Relaxed structures from a DFT study of Sb on Al's site at the I2 stacking fault on (0001) in AlN (P63mc)

They can include metastable forms and reference structures, such as a clean host or a free molecule. Learned potentials proposed many of the starting structures, and made any amorphous part.

A guest at one site (Al119N120Sb), relaxed in r2SCAN:
240
Lattice="9.3213 -5.3817 0 0 10.7633 0 -1.5536 -0.8969 24.9637" pbc="T T T"
N 4.661 -2.69 1.862
N 7.769 -2.691 1.862
N 0.001 0 1.863
N 3.108 0 1.864
N 6.215 0 1.862
N 1.554 2.691 1.864
N 4.661 2.691 1.863
N 7.768 2.692 1.862
N 0.001 5.382 1.862
N 3.107 5.382 1.862
N 6.215 5.382 1.862
N 1.554 8.073 1.862
Al 6.215 -3.588 2.458
Al 1.554 -0.896 2.46
Al 4.661 -0.897 2.46
Al 7.769 -0.897 2.458
Al 0.001 1.794 2.46
Al 3.108 1.794 2.461
Al 6.215 1.794 2.458
Al 1.554 4.485 2.46
Al 4.661 4.485 2.458
Al 7.769 4.485 2.46
Al 0.001 7.176 2.458
Al 3.108 7.176 2.458
N 6.215 -3.588 4.351
N 1.554 -0.896 4.355
N 4.661 -0.897 4.355
N 7.769 -0.896 4.351
N 0.001 1.794 4.355
N 3.107 1.794 4.355
N 6.215 1.794 4.351
N 1.554 4.485 4.355
N 4.661 4.485 4.351
N 7.769 4.485 4.354
N 0 7.176 4.351
N 3.108 7.176 4.351
Al 4.662 -2.692 4.949
Al 7.767 -2.69 4.947
Al 6.216 0.001 4.949
Al 4.662 2.692 4.947
Al 7.768 2.69 4.949
Al 0 5.383 4.949
Al 3.109 5.383 4.949
Al 6.214 5.382 4.949
Al 1.554 8.072 4.947
Al 0.001 0 4.952
Al 3.108 0 4.952
Al 1.554 2.691 4.952
N 4.662 -2.693 6.843
N 7.766 -2.689 6.839
N 0 0 6.849
N 3.108 0 6.849
N 6.217 0.001 6.843
N 1.554 2.692 6.849
N 4.664 2.693 6.839
N 7.768 2.689 6.843
N -0.001 5.384 6.843
N 3.109 5.384 6.843
N 6.213 5.382 6.843
N 1.554 8.07 6.839
Al 6.216 -3.588 7.44
Al 1.554 -0.902 7.44
Al 4.666 -0.899 7.438
Al 7.77 -0.898 7.44
Al -0.004 1.797 7.44
Al 3.113 1.797 7.44
Al 6.213 1.793 7.44
Al 1.554 4.49 7.438
Al 4.66 4.484 7.44
Al 7.764 4.483 7.438
Al 0.001 7.178 7.44
Al 3.108 7.178 7.44
N 6.219 -3.591 9.338
N 1.554 -0.918 9.334
N 4.673 -0.903 9.327
N 7.774 -0.898 9.338
N -0.018 1.805 9.334
N 3.126 1.805 9.334
N 6.211 1.79 9.338
N 1.554 4.498 9.327
N 4.656 4.484 9.338
N 7.757 4.478 9.327
N -0.001 7.181 9.338
N 3.109 7.181 9.338
Al 4.668 -2.694 9.931
Al 7.765 -2.689 9.937
Al -0.006 -0.003 9.927
Al 3.114 -0.003 9.928
Al 6.222 -0.004 9.931
Al 1.554 2.698 9.927
Al 4.665 2.693 9.937
Al 7.762 2.687 9.931
Al 0.001 5.39 9.931
Al 3.108 5.39 9.931
Al 6.208 5.378 9.931
Al 1.554 8.069 9.937
N 4.702 -2.729 11.841
N 6.269 -0.016 11.841
N 7.728 2.653 11.841
N -0.012 5.436 11.841
N 3.121 5.436 11.841
N 6.161 5.366 11.841
N 7.78 -2.697 11.859
N -0.271 -0.157 11.871
N 3.38 -0.157 11.872
N 4.65 2.684 11.859
N 1.554 3.005 11.871
N 1.554 8.086 11.859
Sb 1.554 0.897 12.092
Al 7.668 -4.491 12.481
Al 3.164 -1.878 12.481
Al 6.219 -1.796 12.454
Al 4.762 0.891 12.481
Al 7.768 0.897 12.458
Al 6.211 3.586 12.454
Al -0.044 3.678 12.481
Al 3.153 3.678 12.481
Al 1.554 6.283 12.454
Al 4.661 6.279 12.458
Al -0.055 8.886 12.481
N 1.554 0.897 14.28
N 7.749 -4.478 14.379
N 3.112 -1.814 14.379
N 6.211 -1.791 14.366
N 4.681 0.903 14.379
N 7.768 0.897 14.374
N -0.014 3.602 14.379
N 3.123 3.602 14.379
N 6.219 3.59 14.366
N 1.554 6.274 14.366
N 4.661 6.279 14.374
N -0.004 8.95 14.379
Al 1.554 -0.914 14.943
Al -0.015 1.803 14.943
Al 3.123 1.803 14.943
Al 6.204 -3.579 14.986
Al 4.661 -0.896 14.97
Al 7.755 -0.891 14.986
Al 6.226 1.803 14.986
Al 1.554 4.484 14.97
Al 4.675 4.49 14.986
Al 7.769 4.485 14.97
Al 0.003 7.162 14.986
Al 3.106 7.162 14.986
N 1.554 -0.889 16.842
N 0.008 1.79 16.842
N 3.101 1.79 16.842
N 6.212 -3.584 16.877
N 4.66 -0.896 16.866
N 7.764 -0.896 16.877
N 6.218 1.798 16.877
N 1.554 4.484 16.866
N 4.666 4.486 16.877
N 7.769 4.486 16.866
N 0.002 7.172 16.877
N 3.106 7.172 16.877
Al 7.771 -4.483 17.454
Al 3.105 -1.792 17.454
Al 6.211 -1.791 17.469
Al 1.554 0.897 17.455
Al 4.658 0.898 17.454
Al 7.768 0.897 17.471
Al 0.001 3.585 17.454
Al 3.107 3.585 17.454
Al 6.219 3.59 17.469
Al 1.554 6.274 17.469
Al 4.661 6.279 17.471
Al 0.003 8.972 17.454
N 1.554 0.897 19.349
N 7.771 -4.483 19.351
N 3.105 -1.792 19.351
N 6.213 -1.792 19.361
N 4.659 0.899 19.351
N 7.768 0.897 19.362
N 0.001 3.585 19.351
N 3.108 3.585 19.351
N 6.217 3.589 19.361
N 1.554 6.277 19.361
N 4.661 6.279 19.362
N 0.004 8.971 19.351
Al 6.217 -3.588 19.952
Al 1.554 -0.896 19.951
Al 4.659 -0.895 19.95
Al 7.769 -0.898 19.952
Al 0.001 1.794 19.951
Al 3.107 1.794 19.951
Al 6.213 1.794 19.952
Al 1.554 4.482 19.95
Al 4.66 4.484 19.952
Al 7.771 4.487 19.95
Al 0.001 7.177 19.952
Al 3.107 7.177 19.952
N 6.216 -3.588 21.846
N 1.554 -0.896 21.845
N 4.66 -0.896 21.845
N 7.77 -0.897 21.846
N 0.001 1.794 21.845
N 3.107 1.794 21.845
N 6.214 1.794 21.846
N 1.554 4.484 21.845
N 4.66 4.484 21.846
N 7.77 4.486 21.845
N 0.001 7.177 21.846
N 3.108 7.177 21.846
Al 7.769 -4.485 22.443
Al 3.107 -1.793 22.442
Al 6.215 -1.794 22.441
Al 1.554 0.897 22.443
Al 4.661 0.897 22.442
Al 7.769 0.897 22.441
Al 0.001 3.587 22.442
Al 3.107 3.587 22.442
Al 6.215 3.588 22.441
Al 1.554 6.279 22.441
Al 4.661 6.279 22.441
Al 0.001 8.97 22.443
N 7.769 -4.484 24.336
N 3.107 -1.793 24.336
N 6.215 -1.793 24.335
N 1.554 0.897 24.337
N 4.661 0.897 24.336
N 7.769 0.897 24.335
N 0.001 3.587 24.336
N 3.108 3.588 24.336
N 6.215 3.588 24.335
N 1.554 6.279 24.335
N 4.661 6.279 24.335
N 0.001 8.97 24.336
Al 6.215 -3.587 24.932
Al 1.554 -0.897 24.933
Al 4.661 -0.897 24.932
Al 7.768 -0.897 24.931
Al 0.001 1.794 24.933
Al 3.108 1.794 24.933
Al 6.215 1.795 24.931
Al 1.554 4.485 24.932
Al 4.662 4.485 24.931
Al 7.769 4.485 24.933
Al 0.001 7.176 24.932
Al 3.108 7.176 24.931

A guest at one site (Al119N120Sb), relaxed in r2SCAN:
240
Lattice="9.3213 -5.3817 0 0 10.7633 0 -1.5536 -0.8969 24.9637" pbc="T T T"
N 4.666 -2.688 1.862
N 7.773 -2.69 1.862
N 0.005 0.003 1.863
N 3.112 0.003 1.863
N 6.218 0.004 1.862
N 1.559 2.693 1.863
N 4.664 2.693 1.862
N 7.771 2.694 1.861
N 0.006 5.385 1.862
N 3.112 5.383 1.862
N 6.218 5.383 1.861
N 1.557 8.076 1.862
Al 7.773 -0.895 2.449
Al 3.112 7.179 2.449
Al 6.22 -3.587 2.452
Al 1.559 -0.894 2.454
Al 4.666 -0.894 2.454
Al 0.005 1.797 2.454
Al 3.113 1.797 2.456
Al 6.219 1.798 2.454
Al 1.559 4.488 2.454
Al 4.667 4.487 2.454
Al 7.772 4.487 2.453
Al 0.004 7.18 2.452
N 6.226 -3.586 4.346
N 7.778 -0.892 4.341
N 6.225 1.803 4.348
N 4.674 4.489 4.348
N 7.777 4.49 4.347
N 0.008 7.184 4.346
N 3.117 7.182 4.341
N 1.564 -0.891 4.35
N 4.672 -0.891 4.35
N 0.01 1.8 4.35
N 3.118 1.8 4.353
N 1.564 4.492 4.35
Al 4.672 -2.69 4.933
Al 7.776 -2.683 4.937
Al 0.009 0.005 4.936
Al 3.119 0.005 4.941
Al 6.23 0.009 4.934
Al 1.564 2.698 4.941
Al 4.673 2.698 4.943
Al 7.778 2.699 4.944
Al 0.007 5.391 4.933
Al 3.123 5.39 4.934
Al 6.227 5.386 4.944
Al 1.564 8.075 4.937
N 4.679 -2.692 6.824
N 7.778 -2.68 6.831
N 0.013 0.007 6.83
N 3.126 0.004 6.84
N 6.24 0.014 6.825
N 1.567 2.704 6.84
N 4.677 2.7 6.84
N 7.782 2.705 6.842
N 0.009 5.398 6.824
N 3.132 5.396 6.825
N 6.233 5.387 6.842
N 1.569 8.076 6.831
Al 6.23 -3.582 7.431
Al 1.563 -0.895 7.414
Al 4.697 -0.899 7.4
Al 7.786 -0.886 7.429
Al 0.006 1.801 7.414
Al 3.124 1.803 7.423
Al 6.232 1.802 7.434
Al 1.571 4.517 7.4
Al 4.677 4.496 7.434
Al 7.786 4.495 7.441
Al 0.013 7.186 7.431
Al 3.126 7.186 7.429
N 6.237 -3.587 9.327
N 1.565 -0.895 9.307
N 4.723 -0.909 9.278
N 7.795 -0.888 9.328
N 0.008 1.803 9.307
N 3.114 1.798 9.327
N 6.234 1.804 9.333
N 1.574 4.544 9.278
N 4.68 4.496 9.333
N 7.8 4.503 9.348
N 0.013 7.194 9.327
N 3.129 7.194 9.328
Al 3.157 -0.037 9.823
Al 1.547 2.753 9.823
Al 4.689 -2.687 9.923
Al 7.782 -2.681 9.924
Al 0.041 0.024 9.913
Al 6.24 0.007 9.926
Al 4.676 2.7 9.924
Al 7.786 2.706 9.934
Al 0.018 5.404 9.923
Al 3.126 5.4 9.926
Al 6.237 5.39 9.934
Al 1.569 8.08 9.924
N 3.275 -0.202 11.674
N 1.463 2.937 11.674
N 4.702 -2.734 11.836
N 7.761 -2.681 11.838
N 6.234 0.009 11.84
N 4.678 2.701 11.826
N 7.787 2.725 11.846
N -0.016 5.439 11.836
N 3.125 5.394 11.84
N 6.253 5.381 11.846
N 1.558 8.062 11.838
N 0.074 0.043 11.872
Al 3.142 -1.887 12.435
Al -0.063 3.664 12.435
Al 7.779 -4.456 12.475
Al 6.211 -1.789 12.453
Al 4.67 0.899 12.454
Al 7.764 0.929 12.454
Al 3.114 3.594 12.454
Al 6.225 3.594 12.455
Al 1.557 6.273 12.453
Al 4.687 6.259 12.454
Al 0.03 8.964 12.475
Sb 1.831 1.057 12.567
N 7.737 -4.489 14.375
N 3.085 -1.805 14.355
N 6.198 -1.804 14.364
N 4.662 0.87 14.375
N 7.752 0.891 14.363
N -0.02 3.574 14.355
N 3.085 3.602 14.375
N 6.2 3.579 14.367
N 1.537 6.269 14.364
N 4.648 6.268 14.363
N -0.019 8.945 14.375
N 1.433 0.827 14.719
Al 6.186 -3.595 14.978
Al 4.644 -0.912 14.981
Al 7.745 -0.9 14.975
Al 3.091 1.784 14.963
Al 6.2 1.783 14.98
Al 1.533 4.478 14.981
Al 4.644 4.478 14.98
Al 7.754 4.476 14.984
Al -0.02 7.154 14.978
Al 3.094 7.157 14.975
Al 1.519 -0.977 15.064
Al -0.086 1.804 15.064
N 6.191 -3.597 16.875
N 1.541 -0.957 16.941
N 4.641 -0.912 16.877
N 7.747 -0.9 16.87
N -0.058 1.813 16.941
N 3.105 1.793 16.879
N 6.201 1.787 16.874
N 1.531 4.475 16.877
N 4.648 4.476 16.874
N 7.755 4.477 16.88
N -0.019 7.159 16.875
N 3.094 7.159 16.87
Al 1.531 0.884 17.426
Al 7.734 -4.495 17.497
Al 3.103 -1.82 17.496
Al 6.198 -1.803 17.471
Al 4.644 0.888 17.468
Al 7.748 0.888 17.472
Al -0.025 3.597 17.496
Al 3.092 3.577 17.468
Al 6.198 3.578 17.47
Al 1.538 6.269 17.471
Al 4.644 6.266 17.472
Al -0.026 8.945 17.497
N 1.54 0.889 19.347
N 7.746 -4.497 19.384
N 3.104 -1.808 19.383
N 6.205 -1.802 19.367
N 4.651 0.887 19.365
N 7.754 0.889 19.367
N -0.013 3.592 19.383
N 3.094 3.584 19.365
N 6.2 3.579 19.366
N 1.542 6.274 19.367
N 4.648 6.271 19.367
N -0.021 8.956 19.384
Al 1.542 -0.901 19.948
Al -0.009 1.786 19.948
Al 3.091 1.784 19.946
Al 6.198 -3.594 19.967
Al 4.653 -0.903 19.964
Al 7.753 -0.901 19.968
Al 6.201 1.787 19.959
Al 1.545 4.481 19.964
Al 4.648 4.476 19.959
Al 7.75 4.475 19.971
Al -0.013 7.164 19.967
Al 3.096 7.165 19.968
N 1.547 -0.901 21.849
N -0.006 1.789 21.849
N 3.099 1.789 21.847
N 6.205 -3.59 21.859
N 4.656 -0.9 21.857
N 7.758 -0.9 21.86
N 6.207 1.79 21.854
N 1.548 4.482 21.857
N 4.654 4.48 21.854
N 7.759 4.479 21.861
N -0.007 7.168 21.859
N 3.1 7.169 21.86
Al 7.762 -4.487 22.444
Al 3.1 -1.797 22.443
Al 1.547 0.893 22.441
Al 4.653 0.895 22.444
Al 7.76 0.894 22.449
Al -0.006 3.583 22.443
Al 3.101 3.582 22.444
Al 6.207 3.583 22.448
Al 4.654 6.273 22.449
Al -0.005 8.966 22.444
Al 6.207 -1.797 22.451
Al 1.547 6.274 22.451
N 7.767 -4.485 24.34
N 3.105 -1.794 24.339
N 6.213 -1.795 24.344
N 1.552 0.896 24.338
N 4.658 0.897 24.339
N 7.766 0.897 24.343
N -0.001 3.586 24.339
N 3.106 3.586 24.339
N 6.213 3.587 24.342
N 1.552 6.277 24.344
N 4.659 6.277 24.343
N 0 8.969 24.34
Al 6.214 -3.589 24.932
Al 1.553 -0.897 24.931
Al 4.659 -0.896 24.931
Al 7.768 -0.898 24.932
Al 0 1.793 24.931
Al 3.106 1.793 24.931
Al 6.212 1.793 24.932
Al 1.553 4.483 24.931
Al 4.659 4.483 24.932
Al 7.768 4.484 24.931
Al -0.001 7.176 24.932
Al 3.107 7.176 24.932

A guest at one site (Al119N120Sb), relaxed in r2SCAN:
240
Lattice="9.3213 -5.3817 0 0 10.7633 0 -1.5536 -0.8969 24.9637" pbc="T T T"
N 4.66 -2.69 1.862
N 7.768 -2.693 1.862
N -0.001 -0.001 1.862
N 3.106 0 1.861
N 6.212 -0.001 1.859
N 1.553 2.689 1.861
N 4.658 2.689 1.858
N 7.765 2.689 1.862
N 0 5.38 1.862
N 3.105 5.38 1.859
N 6.212 5.38 1.862
N 1.552 8.073 1.862
Al 6.213 -3.589 2.444
Al 1.553 -0.897 2.447
Al 4.659 -0.897 2.446
Al 7.766 -0.898 2.443
Al -0.001 1.793 2.447
Al 3.106 1.793 2.447
Al 6.211 1.793 2.444
Al 1.553 4.484 2.446
Al 4.658 4.483 2.444
Al 7.766 4.483 2.445
Al -0.002 7.175 2.444
Al 3.106 7.174 2.443
N 6.213 -3.589 4.34
N 1.552 -0.898 4.347
N 4.661 -0.899 4.345
N 7.766 -0.898 4.339
N -0.002 1.793 4.347
N 3.106 1.793 4.346
N 6.212 1.793 4.34
N 1.552 4.485 4.345
N 4.658 4.483 4.34
N 7.765 4.483 4.344
N -0.002 7.175 4.34
N 3.106 7.175 4.339
Al 4.659 -2.695 4.926
Al 7.763 -2.69 4.927
Al -0.004 -0.002 4.927
Al 3.108 -0.002 4.928
Al 6.216 0 4.927
Al 1.552 2.692 4.928
Al 4.662 2.692 4.928
Al 7.765 2.687 4.926
Al -0.004 5.383 4.926
Al 3.108 5.383 4.927
Al 6.209 5.382 4.926
Al 1.552 8.068 4.927
N 4.661 -2.698 6.822
N 7.761 -2.689 6.824
N -0.007 -0.004 6.828
N 3.11 -0.004 6.828
N 6.219 0.001 6.823
N 1.552 2.696 6.828
N 4.664 2.693 6.825
N 7.764 2.683 6.822
N -0.006 5.385 6.822
N 3.11 5.385 6.823
N 6.206 5.382 6.822
N 1.552 8.066 6.824
Al 6.213 -3.591 7.419
Al 1.552 -0.905 7.397
Al 4.674 -0.907 7.399
Al 7.768 -0.897 7.42
Al -0.008 1.796 7.397
Al 3.112 1.796 7.398
Al 6.213 1.79 7.42
Al 1.552 4.501 7.399
Al 4.657 4.485 7.42
Al 7.751 4.475 7.399
Al -0.004 7.176 7.419
Al 3.108 7.176 7.42
N 6.218 -3.595 9.321
N 1.552 -0.901 9.295
N 4.685 -0.913 9.289
N 7.774 -0.899 9.321
N -0.004 1.794 9.295
N 3.108 1.794 9.295
N 6.207 1.786 9.321
N 1.552 4.514 9.289
N 4.651 4.482 9.321
N 7.74 4.468 9.288
N -0.005 7.182 9.321
N 3.108 7.182 9.321
Al -0.026 -0.015 9.818
Al 3.13 -0.015 9.818
Al 1.552 2.718 9.818
Al 4.668 -2.695 9.914
Al 7.769 -2.693 9.913
Al 6.219 -0.007 9.914
Al 4.656 2.688 9.913
Al 7.758 2.687 9.914
Al 0 5.39 9.914
Al 3.104 5.389 9.914
Al 6.206 5.375 9.914
Al 1.552 8.075 9.913
N -0.112 -0.065 11.706
N 3.216 -0.065 11.706
N 1.552 2.817 11.706
N 4.673 -2.7 11.829
N 7.772 -2.695 11.829
N 6.227 -0.009 11.829
N 4.654 2.687 11.829
N 7.752 2.682 11.829
N -0.002 5.397 11.829
N 3.105 5.397 11.829
N 6.199 5.372 11.829
N 1.552 8.078 11.829
Al 7.726 -4.48 12.448
Al 3.121 -1.833 12.448
Al 4.7 0.901 12.448
Al 7.766 0.896 12.448
Al -0.027 3.619 12.448
Al 3.131 3.619 12.448
Al 4.659 6.278 12.448
Al -0.017 8.93 12.448
Al 6.216 -1.797 12.453
Sb 1.552 0.896 12.524
Al 6.209 3.585 12.453
Al 1.552 6.281 12.453
N 7.78 -4.483 14.354
N 3.097 -1.785 14.354
N 6.21 -1.793 14.359
N 4.646 0.899 14.354
N 7.766 0.896 14.351
N 0.003 3.574 14.354
N 3.101 3.574 14.354
N 6.215 3.588 14.359
N 1.552 6.274 14.359
N 4.659 6.278 14.351
N 0.008 8.979 14.354
Al 6.211 -3.59 14.979
Al 4.652 -0.894 14.986
Al 7.766 -0.896 14.979
Al 6.214 1.792 14.979
Al 1.552 4.475 14.986
Al 4.659 4.485 14.979
Al 7.774 4.488 14.986
Al -0.003 7.174 14.979
Al 3.107 7.174 14.979
Al 1.552 -0.939 15.11
Al -0.037 1.813 15.11
Al 3.141 1.813 15.11
N 1.552 0.896 15.193
N 6.195 -3.588 16.869
N 4.657 -0.897 16.879
N 7.757 -0.883 16.869
N 6.23 1.794 16.869
N 1.552 4.481 16.879
N 4.669 4.498 16.869
N 7.769 4.485 16.879
N -0.009 7.159 16.869
N 3.114 7.159 16.869
N 1.552 -1.028 16.989
N -0.114 1.858 16.989
N 3.218 1.858 16.989
Al 1.552 0.896 17.254
Al 7.731 -4.486 17.517
Al 3.123 -1.825 17.517
Al 6.215 -1.796 17.473
Al 4.694 0.896 17.517
Al 7.766 0.896 17.477
Al -0.019 3.617 17.517
Al 3.123 3.617 17.517
Al 6.211 3.585 17.473
Al 1.552 6.28 17.473
Al 4.659 6.278 17.477
Al -0.019 8.938 17.517
N 1.552 0.896 19.298
N 7.745 -4.498 19.399
N 3.127 -1.807 19.399
N 6.219 -1.799 19.369
N 4.681 0.883 19.399
N 7.766 0.896 19.373
N -0.001 3.611 19.399
N 3.106 3.611 19.399
N 6.206 3.583 19.369
N 1.552 6.285 19.369
N 4.659 6.278 19.373
N -0.023 8.956 19.399
Al 1.552 -0.881 19.917
Al 0.014 1.784 19.917
Al 3.091 1.784 19.917
Al 6.208 -3.588 19.977
Al 4.669 -0.904 19.98
Al 7.763 -0.895 19.976
Al 6.217 1.794 19.977
Al 1.552 4.495 19.98
Al 4.663 4.487 19.977
Al 7.756 4.478 19.98
Al -0.003 7.17 19.977
Al 3.107 7.17 19.977
N 1.552 -0.896 21.836
N 0 1.792 21.836
N 3.104 1.792 21.836
N 6.209 -3.586 21.868
N 4.663 -0.9 21.87
N 7.761 -0.896 21.868
N 6.217 1.796 21.868
N 1.552 4.488 21.87
N 4.664 4.486 21.868
N 7.762 4.481 21.87
N -0.001 7.169 21.868
N 3.105 7.169 21.868
Al 7.771 -4.483 22.438
Al 3.1 -1.792 22.437
Al 1.552 0.896 22.426
Al 4.654 0.899 22.437
Al -0.002 3.58 22.437
Al 3.106 3.581 22.437
Al 0.004 8.971 22.438
Al 6.212 -1.795 22.458
Al 7.766 0.896 22.457
Al 6.214 3.587 22.458
Al 1.552 6.277 22.458
Al 4.659 6.278 22.457
N 7.768 -4.485 24.339
N 3.103 -1.794 24.338
N 1.552 0.896 24.331
N 4.658 0.897 24.338
N 7.766 0.896 24.349
N -0.002 3.584 24.338
N 3.106 3.585 24.338
N 4.659 6.278 24.349
N 0.001 8.969 24.339
N 6.213 -1.795 24.35
N 6.213 3.587 24.35
N 1.552 6.278 24.35
Al 6.215 -3.59 24.93
Al 1.552 -0.896 24.924
Al 4.657 -0.897 24.924
Al 7.769 -0.9 24.929
Al 0 1.792 24.924
Al 3.103 1.792 24.923
Al 6.21 1.792 24.929
Al 1.552 4.481 24.924
Al 4.657 4.482 24.929
Al 7.769 4.485 24.926
Al -0.001 7.177 24.93
Al 3.105 7.177 24.929

A guest at one site (Al119N120Sb), relaxed in r2SCAN:
240
Lattice="9.3213 -5.3817 0 0 10.7633 0 -1.5536 -0.8969 24.9637" pbc="T T T"
N 4.658 -2.687 1.86
N 7.765 -2.689 1.862
N -0.003 0.003 1.863
N 3.103 0.003 1.862
N 6.21 0.002 1.858
N 1.55 2.693 1.862
N 4.656 2.693 1.859
N 7.763 2.694 1.861
N -0.004 5.383 1.862
N 3.103 5.385 1.86
N 6.211 5.385 1.861
N 1.551 8.077 1.86
Al 4.656 4.487 2.448
Al -0.004 7.179 2.448
Al 6.21 -3.583 2.452
Al 1.549 -0.894 2.453
Al 4.657 -0.894 2.452
Al 7.762 -0.894 2.452
Al -0.004 1.797 2.455
Al 3.103 1.797 2.453
Al 6.209 1.795 2.45
Al 1.549 4.488 2.453
Al 7.763 4.488 2.452
Al 3.104 7.18 2.45
N 6.204 -3.579 4.347
N 1.544 -0.891 4.349
N 4.652 -0.891 4.346
N 7.756 -0.892 4.346
N 3.098 1.801 4.349
N 6.204 1.796 4.344
N 1.544 4.492 4.349
N 4.651 4.49 4.34
N 7.757 4.491 4.349
N -0.008 7.182 4.34
N 3.1 7.184 4.344
N -0.009 1.8 4.352
Al 4.651 -2.682 4.943
Al 7.756 -2.683 4.942
Al -0.011 0.005 4.939
Al 3.1 0.005 4.935
Al 6.203 0.005 4.943
Al 1.544 2.698 4.94
Al 4.654 2.699 4.936
Al 7.757 2.692 4.932
Al -0.015 5.391 4.933
Al 3.101 5.391 4.932
Al 6.2 5.391 4.933
Al 1.544 8.076 4.936
N 4.648 -2.677 6.84
N 7.753 -2.681 6.839
N -0.018 0.005 6.839
N 3.096 0.007 6.829
N 6.196 0.005 6.84
N 1.541 2.705 6.839
N 4.651 2.702 6.83
N 7.751 2.69 6.823
N -0.024 5.397 6.823
N 3.1 5.398 6.823
N 6.19 5.396 6.823
N 1.54 8.076 6.83
Al 6.197 -3.579 7.433
Al 1.545 -0.895 7.413
Al 4.643 -0.886 7.439
Al 7.753 -0.886 7.433
Al -0.016 1.804 7.422
Al 3.102 1.801 7.413
Al 6.199 1.8 7.43
Al 1.538 4.517 7.399
Al 4.643 4.496 7.428
Al 7.732 4.483 7.399
Al -0.017 7.186 7.428
Al 3.095 7.187 7.43
N 6.196 -3.577 9.331
N 1.543 -0.895 9.306
N 4.629 -0.878 9.347
N 7.75 -0.885 9.331
N -0.006 1.798 9.326
N 3.101 1.803 9.306
N 6.193 1.795 9.326
N 1.534 4.545 9.277
N 4.635 4.494 9.327
N 7.707 4.473 9.277
N -0.02 7.195 9.327
N 3.096 7.195 9.326
Al -0.049 -0.037 9.821
Al 1.561 2.753 9.821
Al 4.643 -2.675 9.933
Al 7.753 -2.682 9.923
Al 3.067 0.024 9.912
Al 6.193 0.009 9.933
Al 4.647 2.701 9.923
Al 7.74 2.695 9.922
Al -0.018 5.401 9.925
Al 3.09 5.404 9.922
Al 6.19 5.389 9.925
Al 1.539 8.08 9.923
N -0.167 -0.202 11.672
N 1.645 2.938 11.672
N 4.643 -2.657 11.845
N 7.752 -2.681 11.824
N 6.176 -0.001 11.845
N 7.727 2.648 11.835
N 4.668 2.701 11.836
N -0.017 5.394 11.839
N 3.124 5.439 11.835
N 6.195 5.391 11.839
N 1.55 8.062 11.836
N 3.034 0.043 11.871
Al 3.171 3.664 12.434
Al -0.034 8.877 12.434
Al 7.76 -4.482 12.453
Al 3.078 -1.799 12.474
Al 6.205 -1.788 12.454
Al 4.651 0.926 12.474
Al 7.742 0.877 12.453
Al -0.006 3.594 12.453
Al 6.218 3.593 12.451
Al 1.551 6.273 12.451
Al 4.665 6.311 12.453
Sb 1.277 1.057 12.566
N 7.768 -4.511 14.374
N 3.127 -1.818 14.373
N 6.229 -1.802 14.365
N 4.692 0.893 14.373
N 7.782 0.887 14.361
N 0.023 3.602 14.374
N 3.128 3.574 14.354
N 6.232 3.578 14.363
N 1.571 6.269 14.363
N 4.677 6.273 14.361
N 0.023 8.959 14.354
N 1.675 0.827 14.717
Al 6.229 -3.598 14.979
Al 4.676 -0.905 14.982
Al 7.785 -0.904 14.979
Al 0.017 1.785 14.962
Al 6.243 1.787 14.977
Al 1.575 4.478 14.979
Al 4.684 4.482 14.973
Al 7.785 4.47 14.979
Al 0.014 7.157 14.973
Al 3.128 7.155 14.977
Al 1.589 -0.976 15.063
Al 3.194 1.804 15.063
N 6.229 -3.595 16.873
N 1.567 -0.957 16.94
N 4.674 -0.904 16.879
N 7.782 -0.905 16.873
N 0.003 1.793 16.878
N 3.166 1.813 16.94
N 6.239 1.785 16.873
N 1.577 4.476 16.876
N 4.683 4.482 16.869
N 7.788 4.47 16.875
N 0.014 7.159 16.869
N 3.127 7.16 16.873
Al 1.577 0.884 17.425
Al 7.785 -4.493 17.467
Al 3.134 -1.818 17.495
Al 6.231 -1.803 17.469
Al 4.695 0.887 17.495
Al 7.786 0.884 17.47
Al 0.016 3.578 17.467
Al 3.133 3.598 17.495
Al 6.231 3.579 17.469
Al 1.57 6.269 17.47
Al 4.681 6.27 17.47
Al 0.005 8.943 17.495
N 1.568 0.889 19.346
N 7.779 -4.494 19.364
N 3.129 -1.807 19.382
N 6.229 -1.802 19.364
N 4.684 0.885 19.382
N 7.782 0.889 19.366
N 0.014 3.584 19.364
N 3.121 3.592 19.382
N 6.225 3.58 19.365
N 1.566 6.274 19.365
N 4.675 6.271 19.365
N 0.004 8.956 19.382
Al 1.566 -0.901 19.947
Al 0.017 1.785 19.945
Al 3.117 1.786 19.947
Al 6.229 -3.595 19.958
Al 4.679 -0.907 19.969
Al 7.782 -0.905 19.958
Al 6.231 1.788 19.965
Al 1.563 4.481 19.963
Al 4.676 4.481 19.966
Al 7.776 4.479 19.963
Al 0.011 7.165 19.966
Al 3.121 7.165 19.965
N 1.561 -0.9 21.847
N 0.008 1.79 21.845
N 3.114 1.79 21.848
N 6.222 -3.591 21.853
N 4.671 -0.902 21.86
N 7.775 -0.901 21.853
N 6.225 1.792 21.858
N 1.56 4.482 21.856
N 4.671 4.482 21.858
N 7.774 4.482 21.856
N 0.008 7.169 21.859
N 3.115 7.169 21.858
Al 7.777 -4.487 22.443
Al 3.113 -1.797 22.442
Al 6.223 -1.798 22.447
Al 1.561 0.893 22.439
Al 4.667 0.895 22.442
Al 7.775 0.892 22.449
Al 0.007 3.582 22.443
Al 3.114 3.583 22.442
Al 6.223 3.585 22.45
Al 1.561 6.274 22.449
Al 4.67 6.276 22.448
Al 0.008 8.967 22.442
N 7.771 -4.485 24.339
N 3.108 -1.794 24.338
N 6.217 -1.795 24.341
N 1.555 0.896 24.336
N 4.662 0.897 24.338
N 7.77 0.895 24.342
N 0.002 3.586 24.338
N 3.109 3.587 24.338
N 6.217 3.588 24.343
N 1.556 6.278 24.342
N 4.664 6.279 24.341
N 0.002 8.97 24.338
Al 3.109 -3.587 24.93
Al 6.217 -3.588 24.932
Al -1.551 -0.896 24.931
Al 1.555 -0.897 24.929
Al 4.662 -0.897 24.928
Al 0.002 1.793 24.93
Al 3.108 1.793 24.928
Al 6.215 1.793 24.931
Al -1.551 4.483 24.931
Al 1.555 4.484 24.929
Al 4.662 4.485 24.931
Al 0.002 7.176 24.93
